Relaxed structures from a DFT study of 1,3-dimethylimidazol-2-ylidene adsorbed on bare TiN(100)

They can include metastable forms and reference structures, such as a clean host or a free molecule. Learned potentials proposed many of the starting structures, and made any amorphous part.

A slab (C5H8N54Ti52), relaxed in r2SCAN+rVV10 with the first 52 atoms held:
119
Lattice="10.77 0 0 0 10.77 0 0 0 27" pbc="T T F"
N 0 0 5
Ti 2.071 0.414 5
N 4.142 0.828 5
Ti 6.213 1.243 5
N 8.285 1.657 5
Ti 10.356 2.071 5
N 1.657 2.485 5
Ti 3.728 2.9 5
N 5.799 3.314 5
Ti 7.87 3.728 5
N 9.941 4.142 5
Ti 1.243 4.557 5
N 3.314 4.971 5
Ti 5.385 5.385 5
N 7.456 5.799 5
Ti 9.527 6.213 5
N 0.828 6.628 5
Ti 2.9 7.042 5
N 4.971 7.456 5
Ti 7.042 7.87 5
N 9.113 8.285 5
Ti 0.414 8.699 5
N 2.485 9.113 5
Ti 4.557 9.527 5
N 6.628 9.941 5
Ti 8.699 10.356 5
Ti 0 0 7.112
N 2.071 0.414 7.112
Ti 4.142 0.828 7.112
N 6.213 1.243 7.112
Ti 8.285 1.657 7.112
N 10.356 2.071 7.112
Ti 1.657 2.485 7.112
N 3.728 2.9 7.112
Ti 5.799 3.314 7.112
N 7.87 3.728 7.112
Ti 9.941 4.142 7.112
N 1.243 4.557 7.112
Ti 3.314 4.971 7.112
N 5.385 5.385 7.112
Ti 7.456 5.799 7.112
N 9.527 6.213 7.112
Ti 0.828 6.628 7.112
N 2.9 7.042 7.112
Ti 4.971 7.456 7.112
N 7.042 7.87 7.112
Ti 9.113 8.285 7.112
N 0.414 8.699 7.112
Ti 2.485 9.113 7.112
N 4.557 9.527 7.112
Ti 6.628 9.941 7.112
N 8.699 10.356 7.112
Ti 2.072 0.405 9.222
N 4.141 0.828 9.237
Ti 6.213 1.243 9.22
N 8.285 1.658 9.237
Ti 10.355 2.08 9.222
N 1.656 2.489 9.238
Ti 3.727 2.899 9.218
N 5.799 3.315 9.238
Ti 7.873 3.73 9.224
N 9.942 4.145 9.228
Ti 1.235 4.583 9.237
N 3.311 4.972 9.245
Ti 5.38 5.384 9.215
N 7.46 5.801 9.236
Ti 9.553 6.215 9.238
N 0.829 6.628 9.247
Ti 2.874 7.041 9.238
N 4.966 7.454 9.236
Ti 7.047 7.872 9.215
N 9.116 8.284 9.245
Ti 0.422 8.673 9.237
N 2.485 9.11 9.227
Ti 4.554 9.525 9.224
N 6.628 9.94 9.238
Ti 8.7 10.357 9.218
N 0.001 10.767 9.237
Ti 10.764 0.007 11.22
Ti 4.144 0.831 11.227
Ti 8.283 1.655 11.227
Ti 1.662 2.478 11.221
Ti 5.8 3.317 11.228
Ti 9.94 4.14 11.224
Ti 3.32 4.966 11.234
Ti 7.448 5.803 11.219
Ti 4.979 7.453 11.219
Ti 9.108 8.289 11.234
Ti 2.486 9.116 11.224
Ti 6.627 9.939 11.228
N 2.071 0.415 11.39
N 6.213 1.243 11.385
N 10.356 2.071 11.39
N 3.731 2.896 11.385
N 7.867 3.729 11.389
N 1.25 4.539 11.375
N 5.386 5.384 11.385
N 9.509 6.212 11.373
Ti 0.83 6.627 11.389
N 2.918 7.044 11.373
N 7.041 7.872 11.385
N 0.407 8.717 11.373
N 4.56 9.527 11.389
N 8.696 10.359 11.385
H 0.075 3.934 13.573
H 9.322 4.891 13.597
H 3.036 8.357 13.561
H 1.572 9.403 13.592
C 0.814 6.643 13.699
C 10.211 4.601 14.164
C 2.181 8.691 14.156
N 0.195 5.777 14.555
N 1.381 7.547 14.551
H 2.556 9.186 15.05
H 9.894 4.071 15.06
C 0.366 6.134 15.875
C 1.119 7.257 15.873
H 10.715 5.566 16.686
H 1.487 7.864 16.681

A slab (C5H8N54Ti52), relaxed in r2SCAN+rVV10 with the first 52 atoms held:
119
Lattice="10.77 0 0 0 10.77 0 0 0 27" pbc="T T F"
N 0 0 5
Ti 2.071 0.414 5
N 4.142 0.828 5
Ti 6.213 1.243 5
N 8.285 1.657 5
Ti 10.356 2.071 5
N 1.657 2.485 5
Ti 3.728 2.9 5
N 5.799 3.314 5
Ti 7.87 3.728 5
N 9.941 4.142 5
Ti 1.243 4.557 5
N 3.314 4.971 5
Ti 5.385 5.385 5
N 7.456 5.799 5
Ti 9.527 6.213 5
N 0.828 6.628 5
Ti 2.9 7.042 5
N 4.971 7.456 5
Ti 7.042 7.87 5
N 9.113 8.285 5
Ti 0.414 8.699 5
N 2.485 9.113 5
Ti 4.557 9.527 5
N 6.628 9.941 5
Ti 8.699 10.356 5
Ti 0 0 7.112
N 2.071 0.414 7.112
Ti 4.142 0.828 7.112
N 6.213 1.243 7.112
Ti 8.285 1.657 7.112
N 10.356 2.071 7.112
Ti 1.657 2.485 7.112
N 3.728 2.9 7.112
Ti 5.799 3.314 7.112
N 7.87 3.728 7.112
Ti 9.941 4.142 7.112
N 1.243 4.557 7.112
Ti 3.314 4.971 7.112
N 5.385 5.385 7.112
Ti 7.456 5.799 7.112
N 9.527 6.213 7.112
Ti 0.828 6.628 7.112
N 2.9 7.042 7.112
Ti 4.971 7.456 7.112
N 7.042 7.87 7.112
Ti 9.113 8.285 7.112
N 0.414 8.699 7.112
Ti 2.485 9.113 7.112
N 4.557 9.527 7.112
Ti 6.628 9.941 7.112
N 8.699 10.356 7.112
N 10.769 0 9.237
Ti 2.091 0.404 9.238
N 4.144 0.827 9.248
Ti 6.203 1.222 9.242
N 8.282 1.655 9.234
Ti 10.358 2.08 9.21
N 1.66 2.482 9.234
Ti 3.731 2.89 9.221
N 5.802 3.315 9.235
Ti 7.88 3.726 9.209
N 9.944 4.142 9.231
Ti 1.236 4.557 9.211
N 3.315 4.971 9.235
Ti 5.388 5.396 9.218
N 7.457 5.801 9.235
Ti 9.529 6.204 9.211
N 0.832 6.629 9.235
Ti 2.909 7.062 9.239
N 4.969 7.458 9.248
Ti 7.022 7.881 9.245
N 9.11 8.284 9.234
Ti 0.411 8.695 9.195
Ti 4.545 9.525 9.212
N 6.621 9.939 9.239
Ti 8.685 10.358 9.229
N 2.481 9.114 9.252
Ti 10.743 0.007 11.224
Ti 8.287 1.671 11.222
Ti 1.647 2.485 11.222
Ti 5.811 3.34 11.223
Ti 9.947 4.142 11.225
Ti 3.306 4.948 11.222
Ti 7.477 5.799 11.224
Ti 0.827 6.614 11.222
Ti 9.131 8.275 11.219
Ti 4.151 0.943 11.284
Ti 5.004 7.349 11.285
Ti 2.381 9.104 11.303
Ti 6.73 9.952 11.265
N 2.058 0.43 11.365
N 6.233 1.263 11.362
N 10.359 2.08 11.379
N 3.725 2.913 11.411
N 7.883 3.729 11.378
N 1.236 4.558 11.38
N 5.398 5.373 11.41
N 9.531 6.205 11.381
N 2.894 7.023 11.365
N 7.064 7.857 11.366
N 0.406 8.692 11.393
N 4.547 9.527 11.364
N 8.714 10.363 11.411
C 3.974 9.414 12.703
N 4.804 8.357 13.369
N 4.343 10.706 13.369
C 5.931 9.112 13.838
C 5.671 10.434 13.839
H 2.448 0.526 13.993
H 3.27 7.1 13.996
H 6.309 0.466 14.183
H 6.825 8.611 14.182
C 3.444 0.431 14.422
C 4.158 7.563 14.425
H 3.791 1.412 14.752
H 4.848 6.785 14.756
H 3.875 8.178 15.285
H 3.411 10.527 15.284

A slab (C5H8N54Ti52), relaxed in r2SCAN+rVV10 with the first 52 atoms held:
119
Lattice="10.77 0 0 0 10.77 0 0 0 27" pbc="T T F"
N 0 0 5
Ti 2.071 0.414 5
N 4.142 0.828 5
Ti 6.213 1.243 5
N 8.285 1.657 5
Ti 10.356 2.071 5
N 1.657 2.485 5
Ti 3.728 2.9 5
N 5.799 3.314 5
Ti 7.87 3.728 5
N 9.941 4.142 5
Ti 1.243 4.557 5
N 3.314 4.971 5
Ti 5.385 5.385 5
N 7.456 5.799 5
Ti 9.527 6.213 5
N 0.828 6.628 5
Ti 2.9 7.042 5
N 4.971 7.456 5
Ti 7.042 7.87 5
N 9.113 8.285 5
Ti 0.414 8.699 5
N 2.485 9.113 5
Ti 4.557 9.527 5
N 6.628 9.941 5
Ti 8.699 10.356 5
Ti 0 0 7.112
N 2.071 0.414 7.112
Ti 4.142 0.828 7.112
N 6.213 1.243 7.112
Ti 8.285 1.657 7.112
N 10.356 2.071 7.112
Ti 1.657 2.485 7.112
N 3.728 2.9 7.112
Ti 5.799 3.314 7.112
N 7.87 3.728 7.112
Ti 9.941 4.142 7.112
N 1.243 4.557 7.112
Ti 3.314 4.971 7.112
N 5.385 5.385 7.112
Ti 7.456 5.799 7.112
N 9.527 6.213 7.112
Ti 0.828 6.628 7.112
N 2.9 7.042 7.112
Ti 4.971 7.456 7.112
N 7.042 7.87 7.112
Ti 9.113 8.285 7.112
N 0.414 8.699 7.112
Ti 2.485 9.113 7.112
N 4.557 9.527 7.112
Ti 6.628 9.941 7.112
N 8.699 10.356 7.112
N 0 0 9.247
Ti 2.045 0.406 9.238
N 4.139 0.828 9.238
Ti 6.222 1.243 9.221
N 8.287 1.656 9.228
Ti 10.357 2.045 9.238
N 1.656 2.482 9.245
Ti 3.729 2.898 9.218
N 5.8 3.313 9.237
Ti 7.872 3.725 9.224
N 9.943 4.138 9.236
Ti 1.244 4.552 9.215
N 3.313 4.97 9.238
Ti 5.385 5.385 9.22
N 7.457 5.799 9.238
Ti 9.526 6.218 9.215
N 0.826 6.632 9.236
Ti 2.898 7.045 9.224
N 4.97 7.457 9.237
Ti 7.041 7.871 9.218
N 9.114 8.288 9.245
Ti 0.413 8.725 9.238
N 2.482 9.114 9.228
Ti 4.547 9.526 9.222
N 6.631 9.942 9.237
Ti 8.725 10.363 9.237
Ti 4.149 0.833 11.221
Ti 8.281 1.657 11.224
Ti 1.661 2.491 11.234
Ti 5.797 3.315 11.227
Ti 9.945 4.15 11.219
Ti 3.311 4.971 11.228
Ti 7.459 5.798 11.228
Ti 0.824 6.619 11.219
Ti 4.973 7.455 11.227
Ti 9.108 8.279 11.234
Ti 2.487 9.111 11.224
Ti 6.62 9.936 11.221
Ti 0.001 0.001 11.389
N 2.088 0.421 11.375
N 6.213 1.242 11.39
N 10.354 2.089 11.374
N 3.731 2.902 11.385
N 7.87 3.731 11.389
N 1.243 4.557 11.385
N 5.385 5.385 11.385
N 9.526 6.213 11.385
N 2.899 7.038 11.389
N 7.038 7.867 11.385
N 0.416 8.68 11.373
N 4.557 9.527 11.39
N 8.681 10.349 11.373
H 7.994 0.742 13.596
H 9.045 2.201 13.564
H 1.737 8.487 13.593
H 2.693 10.011 13.572
C 10.755 10.749 13.699
C 8.709 1.348 14.159
C 2.027 9.375 14.161
N 9.851 0.543 14.553
N 0.849 10.126 14.554
H 8.217 1.725 15.053
H 2.557 9.056 15.057
C 10.138 0.275 15.874
C 0.491 10.292 15.875
H 9.531 0.64 16.683
H 1.058 9.868 16.684

A slab (C5H8N54Ti52), relaxed in rev-vdW-DF2 with the first 52 atoms held:
119
Lattice="10.7851 0 0 0 10.7851 0 0 0 27.0378" pbc="T T F"
N 0 0 5.007
Ti 2.074 0.415 5.007
N 4.148 0.829 5.007
Ti 6.222 1.245 5.007
N 8.297 1.659 5.007
Ti 10.37 2.074 5.007
N 1.659 2.489 5.007
Ti 3.733 2.904 5.007
N 5.807 3.319 5.007
Ti 7.881 3.733 5.007
N 9.955 4.148 5.007
Ti 1.245 4.563 5.007
N 3.319 4.978 5.007
Ti 5.393 5.393 5.007
N 7.466 5.807 5.007
Ti 9.54 6.222 5.007
N 0.829 6.637 5.007
Ti 2.904 7.052 5.007
N 4.978 7.466 5.007
Ti 7.052 7.881 5.007
N 9.126 8.297 5.007
Ti 0.415 8.711 5.007
N 2.489 9.126 5.007
Ti 4.563 9.54 5.007
N 6.637 9.955 5.007
Ti 8.711 10.37 5.007
Ti 0 0 7.122
N 2.074 0.415 7.122
Ti 4.148 0.829 7.122
N 6.222 1.245 7.122
Ti 8.297 1.659 7.122
N 10.37 2.074 7.122
Ti 1.659 2.489 7.122
N 3.733 2.904 7.122
Ti 5.807 3.319 7.122
N 7.881 3.733 7.122
Ti 9.955 4.148 7.122
N 1.245 4.563 7.122
Ti 3.319 4.978 7.122
N 5.393 5.393 7.122
Ti 7.466 5.807 7.122
N 9.54 6.222 7.122
Ti 0.829 6.637 7.122
N 2.904 7.052 7.122
Ti 4.978 7.466 7.122
N 7.052 7.881 7.122
Ti 9.126 8.297 7.122
N 0.415 8.711 7.122
Ti 2.489 9.126 7.122
N 4.563 9.54 7.122
Ti 6.637 9.955 7.122
N 8.711 10.37 7.122
Ti 2.075 0.406 9.23
Ti 6.222 1.244 9.229
Ti 10.37 2.082 9.23
Ti 3.732 2.903 9.227
Ti 7.883 3.734 9.233
N 9.956 4.15 9.238
Ti 1.237 4.589 9.247
Ti 5.388 5.391 9.225
N 7.471 5.809 9.249
Ti 9.567 6.223 9.247
Ti 2.877 7.05 9.248
N 4.973 7.464 9.25
Ti 7.056 7.882 9.225
Ti 0.422 8.684 9.247
N 2.488 9.123 9.24
Ti 4.561 9.539 9.232
Ti 8.712 10.37 9.228
N 4.147 0.829 9.25
N 8.297 1.659 9.25
N 1.658 2.492 9.251
N 5.807 3.319 9.252
N 3.315 4.978 9.259
N 0.829 6.637 9.259
N 9.129 8.295 9.259
N 6.637 9.954 9.252
N 0.001 10.781 9.251
Ti 10.78 0.006 11.236
Ti 4.149 0.832 11.242
Ti 8.294 1.656 11.241
Ti 1.664 2.482 11.236
Ti 5.808 3.32 11.244
Ti 9.953 4.144 11.235
Ti 7.458 5.811 11.234
Ti 4.985 7.463 11.235
Ti 2.49 9.128 11.236
Ti 6.636 9.953 11.244
Ti 3.324 4.973 11.25
Ti 9.119 8.3 11.25
N 2.074 0.414 11.403
N 6.222 1.244 11.399
N 10.37 2.073 11.402
N 3.736 2.9 11.399
N 7.878 3.733 11.401
N 1.25 4.545 11.389
N 5.393 5.391 11.399
N 9.522 6.219 11.388
Ti 0.828 6.635 11.403
N 2.92 7.053 11.391
N 7.051 7.882 11.399
N 0.408 8.727 11.392
N 4.565 9.54 11.402
N 8.708 10.373 11.399
H 0.067 3.874 13.586
H 9.338 4.873 13.591
H 3.063 8.355 13.621
H 1.566 9.374 13.631
C 0.814 6.619 13.723
C 10.221 4.562 14.172
C 2.186 8.67 14.208
N 0.209 5.728 14.574
N 1.399 7.506 14.591
H 9.876 4.034 15.069
H 2.538 9.177 15.114
C 0.41 6.051 15.903
C 1.166 7.179 15.914
H 0.004 5.458 16.714
H 1.552 7.769 16.737

A slab (C5H8N54Ti52), relaxed in vdW-DF2 with the first 52 atoms held:
119
Lattice="11.0371 0 0 0 11.0371 0 0 0 27.6696" pbc="T T F"
N 0 0 5.124
Ti 2.122 0.424 5.124
N 4.245 0.849 5.124
Ti 6.367 1.274 5.124
N 8.491 1.698 5.124
Ti 10.613 2.122 5.124
N 1.698 2.547 5.124
Ti 3.821 2.972 5.124
N 5.943 3.396 5.124
Ti 8.065 3.821 5.124
N 10.188 4.245 5.124
Ti 1.274 4.67 5.124
N 3.396 5.094 5.124
Ti 5.519 5.519 5.124
N 7.641 5.943 5.124
Ti 9.763 6.367 5.124
N 0.849 6.792 5.124
Ti 2.972 7.217 5.124
N 5.094 7.641 5.124
Ti 7.217 8.065 5.124
N 9.339 8.491 5.124
Ti 0.424 8.915 5.124
N 2.547 9.339 5.124
Ti 4.67 9.763 5.124
N 6.792 10.188 5.124
Ti 8.915 10.613 5.124
Ti 0 0 7.288
N 2.122 0.424 7.288
Ti 4.245 0.849 7.288
N 6.367 1.274 7.288
Ti 8.491 1.698 7.288
N 10.613 2.122 7.288
Ti 1.698 2.547 7.288
N 3.821 2.972 7.288
Ti 5.943 3.396 7.288
N 8.065 3.821 7.288
Ti 10.188 4.245 7.288
N 1.274 4.67 7.288
Ti 3.396 5.094 7.288
N 5.519 5.519 7.288
Ti 7.641 5.943 7.288
N 9.763 6.367 7.288
Ti 0.849 6.792 7.288
N 2.972 7.217 7.288
Ti 5.094 7.641 7.288
N 7.217 8.065 7.288
Ti 9.339 8.491 7.288
N 0.424 8.915 7.288
Ti 2.547 9.339 7.288
N 4.67 9.763 7.288
Ti 6.792 10.188 7.288
N 8.915 10.613 7.288
Ti 2.123 0.416 9.445
Ti 6.368 1.273 9.446
Ti 10.612 2.131 9.445
Ti 3.819 2.971 9.445
Ti 8.066 3.822 9.449
Ti 5.511 5.518 9.441
Ti 7.224 8.066 9.442
Ti 4.669 9.762 9.449
Ti 8.916 10.613 9.445
N 4.244 0.849 9.476
N 8.491 1.698 9.476
N 1.697 2.551 9.479
N 5.942 3.398 9.479
N 10.189 4.248 9.463
Ti 1.266 4.705 9.471
N 3.393 5.095 9.487
N 7.645 5.945 9.477
Ti 9.799 6.371 9.472
N 0.849 6.792 9.489
Ti 2.936 7.212 9.472
N 5.09 7.639 9.477
N 9.343 8.489 9.487
Ti 0.432 8.879 9.472
N 2.546 9.336 9.463
N 6.793 10.186 9.479
N 0.001 11.033 9.479
Ti 11.032 0.007 11.506
Ti 4.248 0.854 11.511
Ti 8.487 1.692 11.511
Ti 1.703 2.54 11.506
Ti 5.946 3.399 11.514
Ti 10.183 4.237 11.496
Ti 3.405 5.087 11.522
Ti 7.633 5.947 11.504
Ti 5.102 7.637 11.504
Ti 9.331 8.496 11.522
Ti 2.551 9.347 11.496
Ti 6.79 10.184 11.514
N 2.124 0.425 11.656
N 6.368 1.273 11.652
N 10.611 2.122 11.656
N 3.824 2.968 11.654
N 8.063 3.819 11.655
N 1.278 4.651 11.651
N 5.52 5.517 11.655
N 9.746 6.362 11.651
Ti 0.851 6.79 11.713
N 2.99 7.221 11.651
N 7.216 8.066 11.655
N 0.421 8.933 11.652
N 4.672 9.764 11.655
N 8.912 10.615 11.654
H 0.091 4.038 14.005
H 9.611 4.997 14.032
H 3.079 8.562 14.004
H 1.605 9.584 14.043
C 0.842 6.792 14.115
C 10.5 4.707 14.594
C 2.22 8.876 14.599
N 0.231 5.905 14.98
N 1.42 7.699 14.983
H 10.189 4.187 15.498
H 2.583 9.36 15.504
C 0.42 6.254 16.317
C 1.171 7.386 16.318
H 0.014 5.676 17.127
H 1.544 7.983 17.13
